Relaxed structures: P21/m ZrTe3(10-1) on P-6m2 WC(10-11)

1 cell of ZrTe3(10-1) on 4 of WC(10-11), with [010] along [11-2-3]; the film is strained by +2.2% and −2.3% in the plane and +0.6% along its normal. The learned potential PET-MAD placed the film on the substrate, for up to three pairs of terminations. DFT then relaxed up to 6 Å on each side of the interface, with the rest of the substrate held and the rest of the film rigid, and the same atoms of each slab alone.

The interface (28 C, 18 Te, 28 W and 6 Zr atoms), relaxed in r2SCAN+rVV10:
80
Lattice="-1.4525 3.7887 0 -10.1672 -3.7887 0 0 0 40.96" pbc="T T F"
C -10.17 -0.844 6.729
C -7.265 -0.844 6.729
C -4.36 -0.844 6.729
C -2.908 2.945 6.729
W -8.713 -2.392 7.015
W -7.26 1.397 7.015
W -4.355 1.397 7.015
W -1.45 1.397 7.015
C -10.168 -2.931 8.571
C -8.715 0.858 8.571
C -5.81 0.858 8.571
C -2.905 0.858 8.571
W -10.168 -0.765 8.864
W -7.263 -0.765 8.864
W -4.358 -0.765 8.864
W -2.906 3.023 8.864
C -8.716 -1.276 10.467
C -5.811 -1.276 10.467
C -4.359 2.513 10.467
C -1.454 2.513 10.467
W -10.167 -2.887 10.771
W -8.715 0.901 10.771
W -5.81 0.901 10.771
W -2.905 0.901 10.771
C -10.167 0.393 12.349
C -7.262 0.393 12.349
C -4.357 0.393 12.349
C -1.452 0.393 12.349
W -8.715 -1.223 12.663
W -5.81 -1.223 12.663
W -4.357 2.566 12.663
W -1.453 2.566 12.663
C -10.167 -1.726 14.236
C -7.264 -1.73 14.234
C -5.809 2.061 14.229
C -2.904 2.061 14.241
W -10.171 0.446 14.539
W -7.265 0.439 14.533
W -4.355 0.447 14.537
W -1.45 0.454 14.54
C -8.719 -0.056 16.12
C -5.82 -0.057 16.104
C -2.893 -0.058 16.127
C -1.456 3.75 16.12
W -10.17 -1.668 16.439
W -7.269 -1.685 16.431
W -5.824 2.102 16.419
W -2.889 2.118 16.439
C -8.725 -2.149 17.93
C -7.248 1.59 17.948
C -4.354 1.584 17.856
C -1.462 1.608 18.118
W -10.168 -3.767 18.253
W -8.727 -0.005 18.277
W -5.782 -0.023 18.26
W -2.933 -0.014 18.277
Te -4.429 1.628 20.188
Te -7.088 -0.648 20.57
Zr -1.506 1.326 20.619
Te -10.342 0.042 20.668
Te -2.812 3.06 22.68
Zr -7.993 1.101 22.842
Te -5.295 -0.075 23.271
Te -9.08 -1.499 23.704
Te -7.808 1.145 25.821
Te -4.074 0.381 26.108
Te -1.412 3.486 26.1
Zr -8.933 -1.458 26.727
Zr -5.737 1.907 28.062
Te -10.59 0.063 28.677
Te -3.092 0.757 28.687
Te -6.863 -0.693 28.969
Te -5.586 1.961 31.13
Te -9.351 0.526 31.596
Te -1.686 1.258 31.581
Zr -6.668 -0.625 32.127
Zr -3.67 2.679 33.286
Te -8.253 0.938 34.089
Te -4.665 0.134 34.325
Te -1.13 1.479 34.301

The strained slab of P21/m ZrTe3(10-1) alone (18 Te and 6 Zr atoms), relaxed in r2SCAN+rVV10:
24
Lattice="-1.4525 3.7887 0 -10.1672 -3.7887 0 0 0 26.88" pbc="T T F"
Te -10.157 0.207 6.463
Te -3.561 2.637 6.535
Te -6.574 -0.608 6.733
Zr -0.963 1.456 7.507
Zr -8.161 0.956 8.713
Te -5.468 -0.19 9.203
Te -2.958 2.867 9.208
Te -9.235 -1.625 9.687
Te -7.947 1.036 11.869
Te -1.552 3.377 12.148
Te -4.214 0.272 12.157
Zr -9.072 -1.568 12.775
Zr -5.877 1.798 14.11
Te -10.729 -0.046 14.725
Te -3.232 0.648 14.735
Te -7.002 -0.802 15.018
Te -5.725 1.852 17.178
Te -9.49 0.416 17.644
Te -1.826 1.149 17.63
Zr -6.808 -0.734 18.175
Zr -3.81 2.57 19.334
Te -8.392 0.829 20.137
Te -1.27 1.37 20.35
Te -4.805 0.024 20.373
